Relaxed structures from a DFT study of an O vacancy near the interface of amorphous Al2O3 on amorphous InGaZnO4

They can include metastable forms and reference structures, such as a clean host or a free molecule. Learned potentials proposed many of the starting structures, and made any amorphous part.

A reaction's end (Al52Ga20HIn20O157Zn20, charge +1), relaxed in r2SCAN:
270
Lattice="11 0 0 0 11 0 0 0 25.6374" pbc="T T T"
O 7.579 9.488 0.221
O 0.278 9.915 0.244
Ga 8.305 3.748 0.319
In 2.578 3.939 0.513
Zn 6.944 0.255 0.679
Zn 3.551 0.532 0.673
O 5.711 7.195 0.668
Ga 5.698 5.304 1.075
O 8.982 5.316 1.111
In 3.581 7.512 1.079
O 1.393 7.717 1.139
In 9.411 9.082 1.054
O 5.848 3.222 1.177
In 10.959 6.135 1.172
O 3.844 5.383 1.329
O 9.08 2.648 1.618
Zn 10.984 2.885 1.645
O 3.332 9.826 1.624
O 3.089 2.181 1.663
O 0.409 0.961 1.752
Zn 1.456 9.635 1.848
O 0.94 4.455 2.186
O 5.826 0.272 2.36
O 9.637 7.536 2.535
O 8.792 10.587 2.478
Ga 5.78 2.105 2.568
O 6.395 5.546 2.866
Zn 8.455 5.795 2.965
Ga 10.365 0.295 3.095
O 4.294 7.694 3.089
Ga 2.835 2.002 3.458
Zn 8.845 2.86 3.514
O 0.391 9.715 3.51
In 4.253 9.873 3.517
O 1.028 6.686 3.714
O 7.142 2.087 3.831
O 4.588 2.672 3.897
Zn 4.971 4.687 3.962
Ga 1.32 4.846 3.989
Ga 10.719 7.963 3.977
In 7.37 10.904 4.129
Zn 2.858 7.09 4.237
O 2.905 0.364 4.258
O 9.373 4.524 4.27
In 6.045 7.312 4.265
O 1.615 2.985 4.374
O 10.093 1.442 4.511
O 6.011 9.378 4.487
O 3.192 5.166 4.584
O 7.934 6.867 4.994
O 2.921 8.796 5.115
Zn 1.564 10.147 5.061
Ga 5.75 2.42 5.478
O 6.176 4.235 5.516
O 8.737 10.038 5.504
Zn 0.123 2.921 5.671
O 10.638 8.102 5.78
O 0.847 4.887 5.934
O 6.624 0.9 5.961
In 8.291 4.959 5.971
O 5.064 6.798 6.092
In 2.794 4.053 6.417
In 9.756 0.513 6.5
O 4.169 2.345 6.584
In 8.648 8.2 6.592
Zn 0.259 6.516 6.746
O 0.82 10.718 6.774
In 3.877 8.255 6.891
Zn 2.767 0.918 6.974
O 9.727 2.606 7.059
O 1.51 2.507 7.197
O 4.144 10.37 7.226
Zn 5.672 5.362 7.307
O 9.374 6.269 7.411
O 1.729 7.651 7.624
In 6.387 10.782 7.653
O 7.418 4.356 7.782
O 7.04 8.772 7.813
Ga 0.826 9.267 7.951
O 4.038 4.496 8.08
O 8.457 0.384 8.182
Ga 4.435 2.642 8.529
In 8.046 2.503 8.564
O 6.066 1.791 8.698
O 10.138 9.029 8.677
In 0.169 3.058 8.757
Zn 8.432 5.5 9.046
O 4.161 8.283 9.002
O 3.319 1.123 9.061
Ga 3.872 10.194 9.102
O 6.004 6.093 9.215
O 1.981 9.755 9.408
Zn 2.293 7.472 9.542
O 10.888 1.183 9.656
O 9.379 3.781 9.696
In 6.274 8.136 9.68
O 5.663 10.323 9.745
Zn 1.625 0.589 9.948
O 1.611 3.914 9.995
In 9.347 10.895 10.048
Ga 4.735 5.185 10.162
Ga 10.001 7.871 10.173
O 8.339 7.04 10.268
O 4.511 3.343 10.351
O 0.521 6.898 10.406
Zn 6.057 1.049 10.65
O 7.992 1.429 10.644
O 3.287 6.313 10.712
Ga 2.852 3.079 11.126
O 9.782 9.34 11.336
O 2.195 1.415 11.649
In 1.089 5.261 11.612
In 9.144 2.788 11.748
O 5.791 8.31 11.887
O 5.5 5.62 11.973
Zn 7.601 6.285 12.038
Ga 4.393 7.111 12.02
H 3.134 9.694 11.992
O 5.063 1.268 12.3
O 0.005 3.465 12.327
O 8.21 4.536 12.445
O 2.768 4.215 12.553
Zn 3.522 0.268 12.654
O 10.086 0.926 12.744
Ga 0.824 1.42 12.94
O 8.227 7.845 13.213
Ga 9.739 8.998 13.153
Ga 2.267 9.071 13.336
Zn 4.388 4.612 13.429
O 3.288 7.457 13.382
O 0.542 8.337 13.448
O 0.376 5.63 13.574
Ga 6.579 8.606 13.647
Ga 6.018 1.863 13.729
O 7.846 2.128 13.712
O 1.817 10.932 13.818
O 5.924 3.701 14.057
Al 0.05 3.981 14.138
Al 7.757 4.026 14.071
O 6.402 10.333 14.097
O 0.955 2.462 14.389
Al 0.599 6.977 14.624
O 9.554 9.946 14.687
In 9.339 1.049 14.828
O 9.417 3.735 14.887
O 7.481 5.587 15.007
O 3.133 9.236 15.063
O 4.162 5.706 15.235
O 5.721 7.659 15.169
Al 3.701 7.522 15.276
O 5.348 1.426 15.435
O 2.014 6.769 15.597
O 10.23 7.257 15.663
Al 2.045 10.491 15.651
Al 6.26 10.929 15.725
O 3.112 3.423 15.794
Al 5.846 5.729 15.786
O 0.704 4.304 15.995
Al 2.489 5.072 16.035
Al 8.641 6.521 16.042
Al 1.437 2.549 16.106
Al 9.875 8.999 16.189
O 7.887 0.338 16.288
O 2.31 1.046 16.322
O 0.561 9.711 16.325
Al 4.632 2.781 16.41
O 8.207 8.262 16.378
O 10.558 1.891 16.537
Al 9.775 3.562 16.705
O 5.748 4.148 16.758
O 5.548 9.751 16.798
Al 6.535 8.236 16.912
O 8.926 5.164 17.184
O 8.061 2.838 17.281
O 6.654 6.415 17.337
O 3.95 7.67 17.262
Al 7.268 4.37 17.624
O 2.788 10.195 17.674
Al 7.91 1.185 17.828
O 2.516 5.248 17.809
O 4.32 2.001 17.95
Al 4.224 9.304 17.859
Al 1.05 9.627 18.041
O 1.569 2.628 18.052
Al 2.677 1.099 18.156
Al 2.744 6.895 18.335
O 10.183 9.133 18.426
O 10.338 3.548 18.498
O 1.387 7.986 18.534
Al 10.905 1.812 18.623
Al 1.171 4.341 18.644
O 6.485 0.547 18.653
O 6.734 8.513 18.707
O 0.905 0.231 18.809
O 9.34 0.847 18.791
O 0.131 5.783 18.863
Al 7.21 6.812 19.147
Al 9.467 5.086 19.202
Al 10.712 7.469 19.239
O 7.473 4.792 19.329
O 8.956 6.88 19.308
Al 5.137 1.546 19.484
O 4.558 9.359 19.642
Al 9.492 10.304 19.625
Al 6.389 9.981 19.796
O 3.357 0.919 19.891
O 3.461 6.756 19.943
O 1.882 4.273 20.343
O 0.469 1.934 20.43
O 5.954 6.413 20.354
O 6.015 2.829 20.461
O 8.012 10.166 20.496
Al 0.99 0.216 20.704
Al 6.165 4.65 20.799
Al 4.851 7.784 20.752
O 2.091 9.78 20.844
O 5.583 0.375 20.886
O 9.779 4.744 20.929
Al 3.775 10.504 20.95
O 0.128 7.509 20.969
O 10.473 10.35 21.047
Al 2.957 5.497 21.07
Al 1.3 3.02 21.474
O 6.205 8.803 21.464
O 4.384 4.591 21.643
Al 6.613 1.682 21.83
Al 0.058 5.816 21.8
Al 1.676 8.195 21.769
O 3.618 8.241 22.017
Al 7.603 9.632 22.134
O 1.821 6.299 22.159
O 8.283 2.358 22.255
O 7.205 4.873 22.306
Al 8.897 4.216 22.391
O 1.001 0.485 22.519
O 2.692 2.475 22.503
O 0.419 3.982 22.635
O 3.874 10.95 22.761
Al 4.145 3.386 22.926
Al 10.618 10.25 22.854
O 6.998 0.116 23.009
O 9.073 9.091 22.984
O 5.617 2.417 23.133
O 9.792 5.964 23.078
Al 2.468 0.867 23.305
O 0.775 8.87 23.272
O 5.036 6.444 23.623
Al 4.151 7.912 23.645
Al 6.593 5.766 23.72
Al 5.358 10.837 23.743
Al 9.284 7.478 23.766
Al 8.719 1.736 23.875
O 10.01 0.539 24.183
O 9.323 3.557 24.218
O 7.589 7.176 24.202
Al 0.112 3.937 24.337
O 5.364 9.132 24.255
O 4.06 3.478 24.696
O 2.834 8.058 24.776
O 2.148 0.534 24.965
Al 5.718 2.65 25.025
Al 1.048 8.4 25.013
O 6.702 4.614 25.108
O 5.203 0.815 25.235
O 7.511 1.96 25.182
O 1.008 5.151 25.221
O 10.275 7.666 25.232
Al 6.561 8.229 25.206
O 0.591 2.577 25.355
Al 0.444 0.744 25.507

A reaction's end (Al52Ga20HIn20O157Zn20, charge +1), relaxed in r2SCAN:
270
Lattice="11 0 0 0 11 0 0 0 25.6374" pbc="T T T"
O 7.573 9.494 0.214
O 0.273 9.92 0.229
Ga 8.301 3.759 0.313
In 2.571 3.949 0.508
Zn 6.955 0.267 0.681
Zn 3.548 0.547 0.671
O 5.703 7.197 0.658
In 9.409 9.094 1.039
Ga 5.69 5.308 1.07
O 8.977 5.327 1.105
In 3.574 7.519 1.07
O 1.389 7.728 1.136
O 5.838 3.232 1.17
In 10.956 6.144 1.177
O 3.837 5.391 1.325
O 9.079 2.656 1.604
Zn 10.982 2.889 1.635
O 3.334 9.831 1.604
O 0.406 0.965 1.738
O 3.083 2.196 1.655
Zn 1.457 9.658 1.831
O 0.937 4.456 2.181
O 5.824 0.288 2.355
O 8.782 10.613 2.446
O 9.636 7.553 2.519
Ga 5.778 2.121 2.563
O 6.387 5.552 2.856
Zn 8.448 5.817 2.956
Ga 10.354 0.307 3.081
O 4.291 7.703 3.075
Ga 2.831 2.017 3.449
Zn 8.848 2.876 3.5
O 0.388 9.733 3.488
In 4.253 9.884 3.495
O 1.022 6.689 3.689
O 7.143 2.11 3.816
O 4.583 2.686 3.89
Zn 4.96 4.7 3.946
Ga 10.73 7.981 3.949
Ga 1.311 4.852 3.983
In 7.361 10.923 4.104
O 2.903 0.371 4.222
Zn 2.85 7.099 4.21
O 9.382 4.54 4.251
In 6.034 7.321 4.254
O 1.619 2.995 4.378
O 10.095 1.464 4.489
O 6.01 9.389 4.468
O 3.185 5.18 4.574
O 7.938 6.874 4.945
Zn 1.561 10.179 5.04
O 2.905 8.812 5.08
O 8.76 10.06 5.442
Ga 5.737 2.439 5.475
O 6.164 4.254 5.506
Zn 0.126 2.935 5.673
O 10.653 8.12 5.751
O 6.621 0.919 5.935
O 0.843 4.902 5.923
In 8.297 4.979 5.945
O 5.059 6.811 6.081
In 2.792 4.065 6.406
In 9.754 0.529 6.474
In 8.662 8.221 6.517
O 4.168 2.361 6.589
Zn 0.264 6.536 6.733
O 0.815 10.739 6.753
In 3.853 8.278 6.851
Zn 2.755 0.939 7.002
O 9.749 2.602 7.059
O 1.517 2.525 7.195
O 4.127 10.399 7.213
Zn 5.659 5.338 7.274
O 9.373 6.305 7.379
O 1.717 7.675 7.607
In 6.37 10.824 7.629
O 7.449 4.367 7.749
O 7.035 8.806 7.687
Ga 0.819 9.295 7.932
O 4.017 4.508 8.082
O 8.448 0.395 8.153
In 8.072 2.522 8.539
Ga 4.416 2.666 8.55
O 6.071 1.844 8.681
O 10.129 9.057 8.66
In 0.207 3.048 8.78
O 4.175 8.295 8.938
Zn 8.482 5.497 9.017
O 3.316 1.138 9.081
Ga 3.878 10.206 9.094
O 5.997 6.044 9.171
O 1.984 9.751 9.389
Zn 2.277 7.524 9.534
In 6.294 8.078 9.475
O 10.934 1.162 9.649
O 9.407 3.796 9.674
O 5.686 10.35 9.705
O 1.627 3.923 10.02
In 9.363 10.905 10.009
Zn 1.653 0.556 10.055
Ga 9.991 7.889 10.148
Ga 4.706 5.216 10.159
O 8.327 7.051 10.23
O 4.502 3.377 10.377
O 0.507 6.915 10.384
Zn 6.103 1.116 10.595
O 8.038 1.458 10.612
O 3.285 6.373 10.7
Ga 2.843 3.091 11.18
O 9.793 9.357 11.32
In 1.085 5.312 11.626
O 5.783 8.365 11.597
O 2.232 1.418 11.725
In 9.168 2.818 11.741
H 5.615 9.314 11.703
O 5.528 5.756 11.961
Zn 7.6 6.301 12.019
Ga 4.369 7.193 12.002
O 5.136 1.213 12.251
O 10.968 3.6 12.313
Zn 3.681 10.988 12.281
O 8.158 4.532 12.431
O 2.788 4.3 12.544
O 10.09 1.016 12.771
Ga 0.875 1.35 13.034
Ga 9.873 8.998 13.125
O 8.337 7.792 13.217
Ga 2.377 9.228 13.277
Zn 4.389 4.71 13.431
O 3.348 7.518 13.412
O 0.612 8.348 13.452
O 0.421 5.678 13.634
Ga 5.97 1.901 13.708
O 7.807 2.139 13.756
O 1.513 10.863 13.937
O 5.89 3.731 14.035
Al 0.04 4.025 14.117
Al 7.738 4.029 14.067
O 6.458 10.205 14.2
Ga 7.122 8.559 14.338
O 1.005 2.555 14.356
Al 0.619 7.04 14.666
O 9.472 9.895 14.67
In 9.308 1.034 14.82
O 9.41 3.795 14.879
O 7.453 5.591 15.024
O 3.103 9.268 15.119
O 4.143 5.72 15.257
Al 3.685 7.559 15.283
O 5.722 7.614 15.31
O 5.342 1.429 15.423
Al 1.955 10.494 15.638
O 2.015 6.796 15.657
O 10.21 7.283 15.719
O 3.098 3.43 15.824
Al 5.82 5.718 15.832
Al 6.233 10.938 15.768
Al 8.651 6.465 16.047
Al 1.425 2.55 16.094
O 0.681 4.304 16.061
Al 2.476 5.081 16.054
O 8.064 8.257 16.205
Al 9.846 9.02 16.221
O 7.885 0.308 16.318
O 2.285 1.037 16.328
Al 4.615 2.772 16.414
O 0.503 9.718 16.365
O 10.542 1.885 16.486
Al 9.791 3.562 16.69
O 5.738 4.134 16.773
O 5.537 9.76 16.865
Al 6.43 8.18 17.017
O 8.924 5.149 17.204
O 8.054 2.833 17.273
O 3.972 7.684 17.312
O 6.667 6.374 17.405
Al 7.26 4.356 17.648
O 2.742 10.208 17.733
Al 7.904 1.189 17.839
O 2.527 5.25 17.829
O 4.312 1.979 17.949
Al 4.177 9.335 17.88
O 1.549 2.608 18.067
Al 1.021 9.627 18.062
Al 2.662 1.095 18.157
Al 2.734 6.901 18.348
O 10.112 9.111 18.403
O 10.323 3.528 18.502
O 1.36 7.983 18.542
Al 1.171 4.332 18.631
O 6.482 0.552 18.668
Al 10.895 1.811 18.662
O 6.776 8.493 18.748
O 0.849 0.216 18.839
O 9.328 0.853 18.804
O 0.126 5.765 18.862
Al 9.471 5.056 19.215
Al 7.22 6.778 19.196
Al 10.701 7.447 19.243
O 8.96 6.852 19.322
O 7.476 4.765 19.359
Al 5.122 1.537 19.492
Al 9.479 10.304 19.63
O 4.564 9.356 19.651
Al 6.385 9.981 19.811
O 3.343 0.915 19.899
O 3.451 6.763 19.957
O 1.878 4.269 20.34
O 5.943 6.398 20.374
O 0.456 1.929 20.456
O 5.997 2.819 20.467
O 8.004 10.181 20.513
Al 0.976 0.207 20.718
Al 6.149 4.633 20.814
Al 4.846 7.78 20.764
O 2.082 9.774 20.844
O 5.569 0.368 20.895
O 9.783 4.726 20.941
O 0.121 7.496 20.97
Al 3.765 10.496 20.959
Al 2.949 5.493 21.071
O 10.464 10.331 21.051
Al 1.301 3.024 21.478
O 6.208 8.793 21.471
O 4.372 4.583 21.646
Al 6.603 1.674 21.834
Al 0.059 5.806 21.811
Al 1.67 8.19 21.77
O 3.615 8.256 22.019
Al 7.596 9.632 22.147
O 1.822 6.301 22.163
O 8.271 2.356 22.253
O 7.195 4.869 22.312
Al 8.882 4.212 22.394
O 0.991 0.468 22.53
O 2.686 2.466 22.503
O 0.44 3.997 22.641
O 3.866 10.947 22.768
Al 4.135 3.379 22.928
Al 10.607 10.24 22.861
O 6.989 0.116 23.016
O 9.065 9.089 22.992
O 5.609 2.414 23.134
O 9.783 5.96 23.08
Al 2.459 0.863 23.308
O 0.765 8.859 23.269
O 5.027 6.447 23.609
Al 4.146 7.917 23.644
Al 6.583 5.771 23.719
Al 9.278 7.474 23.768
Al 5.349 10.84 23.751
Al 8.71 1.738 23.874
O 9.998 0.54 24.182
O 9.319 3.559 24.208
O 7.581 7.179 24.199
Al 0.106 3.948 24.337
O 5.357 9.134 24.256
O 4.053 3.484 24.694
O 2.826 8.057 24.769
O 2.143 0.541 24.967
Al 5.712 2.654 25.024
Al 1.041 8.398 25.01
O 6.697 4.62 25.104
O 5.2 0.821 25.238
O 7.505 1.967 25.18
O 1 5.161 25.222
O 10.27 7.666 25.23
Al 6.556 8.234 25.205
O 0.586 2.584 25.344
Al 0.437 0.751 25.498

A reaction's end (Al52Ga20HIn20O157Zn20, charge +1), relaxed in r2SCAN:
270
Lattice="11 0 0 0 11 0 0 0 25.6374" pbc="T T T"
O 7.578 9.49 0.229
Ga 8.303 3.757 0.322
O 0.284 9.926 0.251
In 2.579 3.952 0.509
Zn 6.95 0.262 0.68
Zn 3.556 0.546 0.688
O 5.71 7.194 0.66
Ga 5.7 5.308 1.078
O 8.981 5.328 1.106
In 3.584 7.519 1.079
O 1.399 7.728 1.143
In 9.416 9.094 1.054
O 5.857 3.235 1.177
In 10.96 6.148 1.179
O 3.846 5.39 1.331
O 9.088 2.66 1.614
Zn 10.99 2.9 1.649
O 3.347 9.825 1.612
O 3.099 2.204 1.659
O 0.421 0.978 1.755
Zn 1.471 9.648 1.849
O 0.943 4.471 2.19
O 5.835 0.288 2.36
O 9.649 7.548 2.537
O 8.803 10.606 2.468
Ga 5.794 2.122 2.571
O 6.402 5.558 2.867
Zn 8.459 5.812 2.96
Ga 10.376 0.307 3.093
O 4.308 7.702 3.087
Ga 2.845 2.022 3.453
Zn 8.858 2.877 3.512
O 0.404 9.731 3.506
In 4.274 9.884 3.503
O 1.048 6.705 3.713
O 7.157 2.105 3.827
O 4.599 2.689 3.897
Zn 4.984 4.702 3.964
Ga 1.337 4.864 3.987
Ga 10.738 7.98 3.973
In 7.383 10.921 4.12
O 2.92 0.371 4.212
Zn 2.875 7.11 4.244
O 9.379 4.544 4.265
In 6.051 7.326 4.274
O 1.63 3.002 4.375
O 10.108 1.463 4.502
O 6.029 9.392 4.479
O 3.207 5.185 4.586
O 7.945 6.889 4.99
Zn 1.596 10.175 5.044
O 2.948 8.82 5.113
Ga 5.747 2.432 5.484
O 6.18 4.248 5.527
O 8.762 10.054 5.481
Zn 0.137 2.948 5.676
O 10.664 8.124 5.775
O 6.624 0.909 5.942
O 0.862 4.906 5.926
In 8.296 4.989 5.96
O 5.069 6.815 6.102
In 2.808 4.071 6.416
In 9.784 0.524 6.482
O 4.168 2.357 6.588
In 8.678 8.226 6.585
Zn 0.287 6.537 6.74
O 0.852 10.745 6.757
In 3.884 8.277 6.901
Zn 2.752 0.936 7.033
O 9.76 2.603 7.064
O 1.526 2.531 7.194
O 4.151 10.393 7.247
Zn 5.678 5.376 7.314
O 9.401 6.29 7.395
O 1.757 7.674 7.612
In 6.396 10.794 7.633
O 7.442 4.389 7.781
O 7.044 8.785 7.779
Ga 0.842 9.287 7.921
O 4.041 4.509 8.094
O 8.471 0.389 8.153
In 8.081 2.523 8.515
Ga 4.439 2.662 8.532
O 6.084 1.819 8.644
O 10.143 9.029 8.614
In 0.232 3.023 8.794
Zn 8.502 5.504 9.023
O 4.181 8.309 9.018
O 3.33 1.144 9.099
Ga 3.893 10.224 9.125
O 5.985 6.111 9.213
O 1.991 9.739 9.4
O 10.968 1.136 9.648
Zn 2.288 7.547 9.558
In 6.287 8.147 9.639
O 9.426 3.795 9.675
O 5.7 10.34 9.752
O 1.687 3.865 10.022
In 9.369 10.926 10.017
Zn 1.681 0.501 10.13
Ga 10.011 7.874 10.109
Ga 4.72 5.213 10.174
O 8.335 7.056 10.228
O 4.577 3.357 10.367
O 0.516 6.885 10.356
Zn 6.089 1.154 10.567
O 8.024 1.48 10.57
O 3.263 6.343 10.724
Ga 2.937 2.993 11.165
O 9.788 9.343 11.268
In 1.202 5.28 11.568
O 2.189 1.414 11.734
In 9.096 2.844 11.714
O 5.522 5.743 11.96
Zn 7.599 6.285 11.974
Ga 4.349 7.184 12.03
O 5.707 8.474 11.95
O 5.173 1.152 12.237
O 10.982 3.51 12.304
O 8.182 4.554 12.436
O 2.823 4.207 12.533
Zn 4.632 10.304 12.528
O 10.03 1.001 12.686
Ga 0.707 1.7 12.765
Ga 9.826 8.981 13.067
O 8.258 7.829 13.156
Ga 2.476 9.243 13.225
O 3.274 7.39 13.44
O 0.637 8.433 13.4
Zn 4.367 4.727 13.456
O 0.464 5.656 13.522
Ga 5.956 1.937 13.671
O 7.805 2.159 13.736
Ga 6.639 8.492 13.724
H 2.35 0.557 13.888
O 5.892 3.75 14.006
O 1.598 10.95 13.988
Al 7.735 4.044 14.067
Al 0.056 4.051 14.149
O 6.2 10.228 14.06
O 0.963 2.519 14.349
Al 0.684 7.044 14.523
O 9.5 9.952 14.57
In 9.332 1.066 14.781
O 9.413 3.806 14.86
O 7.449 5.592 15.01
O 3.09 9.228 15.104
O 5.736 7.634 15.208
O 4.143 5.701 15.291
Al 3.647 7.513 15.298
O 5.311 1.441 15.384
O 10.219 7.252 15.486
O 1.978 6.76 15.639
Al 6.183 10.927 15.686
O 3.079 3.412 15.813
Al 5.829 5.735 15.833
Al 1.975 10.398 15.792
O 0.672 4.303 16.009
Al 8.678 6.483 15.985
Al 9.839 8.967 16.006
Al 1.404 2.527 16.085
Al 2.455 5.063 16.063
O 7.833 0.311 16.218
O 2.265 1.015 16.331
Al 4.605 2.772 16.41
O 8.222 8.227 16.36
O 0.442 9.671 16.404
O 10.531 1.889 16.471
Al 9.773 3.566 16.685
O 5.745 4.125 16.756
O 5.529 9.743 16.803
Al 6.547 8.233 16.937
O 8.059 2.818 17.239
O 8.919 5.165 17.171
O 3.931 7.655 17.274
O 6.627 6.411 17.374
Al 7.271 4.345 17.621
O 2.709 10.143 17.665
Al 7.897 1.155 17.776
O 2.497 5.231 17.833
Al 4.183 9.295 17.848
O 4.296 1.968 17.939
O 1.53 2.616 18.053
Al 0.951 9.584 18.135
Al 2.633 1.088 18.164
Al 2.731 6.88 18.352
O 10.305 3.529 18.494
O 6.48 0.542 18.64
O 1.367 7.945 18.572
O 10.197 9.11 18.637
Al 10.883 1.808 18.656
Al 1.154 4.327 18.665
O 6.766 8.521 18.716
O 0.886 0.235 18.833
O 9.323 0.827 18.762
O 0.11 5.757 18.909
Al 9.45 5.056 19.239
Al 7.205 6.803 19.154
O 7.473 4.749 19.331
Al 10.686 7.446 19.311
O 8.939 6.839 19.354
Al 5.122 1.526 19.477
O 4.545 9.345 19.627
Al 9.466 10.328 19.69
Al 6.378 9.979 19.799
O 3.337 0.892 19.885
O 3.463 6.743 19.954
O 1.887 4.259 20.354
O 5.951 6.397 20.35
O 0.452 1.944 20.451
O 5.997 2.809 20.461
O 7.979 10.209 20.534
Al 0.973 0.225 20.735
Al 6.157 4.632 20.795
Al 4.846 7.77 20.752
O 2.056 9.771 20.848
O 5.559 0.359 20.879
O 9.779 4.708 20.962
O 0.106 7.483 21.033
Al 3.755 10.476 20.956
Al 2.958 5.487 21.08
O 10.437 10.412 21.109
Al 1.307 3.015 21.493
O 6.201 8.786 21.458
O 4.387 4.582 21.643
Al 6.601 1.662 21.829
Al 0.065 5.788 21.841
Al 1.662 8.189 21.79
O 3.615 8.267 22.011
O 1.837 6.297 22.175
Al 7.585 9.624 22.154
O 8.268 2.348 22.263
O 7.191 4.867 22.307
Al 8.87 4.201 22.406
O 1.007 0.497 22.545
O 2.705 2.47 22.505
O 0.458 3.997 22.656
O 3.868 10.942 22.767
Al 4.151 3.384 22.929
Al 10.61 10.264 22.892
O 6.978 0.11 23.017
O 9.061 9.09 23.002
O 5.615 2.408 23.136
O 9.788 5.945 23.109
Al 2.478 0.872 23.321
O 0.773 8.882 23.288
O 5.028 6.45 23.601
Al 4.148 7.92 23.639
Al 6.583 5.771 23.715
Al 9.283 7.473 23.773
Al 5.346 10.839 23.756
Al 8.714 1.736 23.884
O 10.006 0.544 24.204
O 9.322 3.549 24.216
O 7.583 7.177 24.2
Al 0.107 3.952 24.348
O 5.363 9.132 24.258
O 4.065 3.488 24.697
O 2.834 8.06 24.774
O 2.155 0.546 24.98
Al 5.719 2.655 25.027
Al 1.05 8.408 25.023
O 6.702 4.618 25.101
O 5.201 0.821 25.242
O 7.508 1.962 25.189
O 1.005 5.165 25.229
O 10.275 7.674 25.238
Al 6.563 8.233 25.209
O 0.595 2.591 25.359
Al 0.451 0.758 25.518
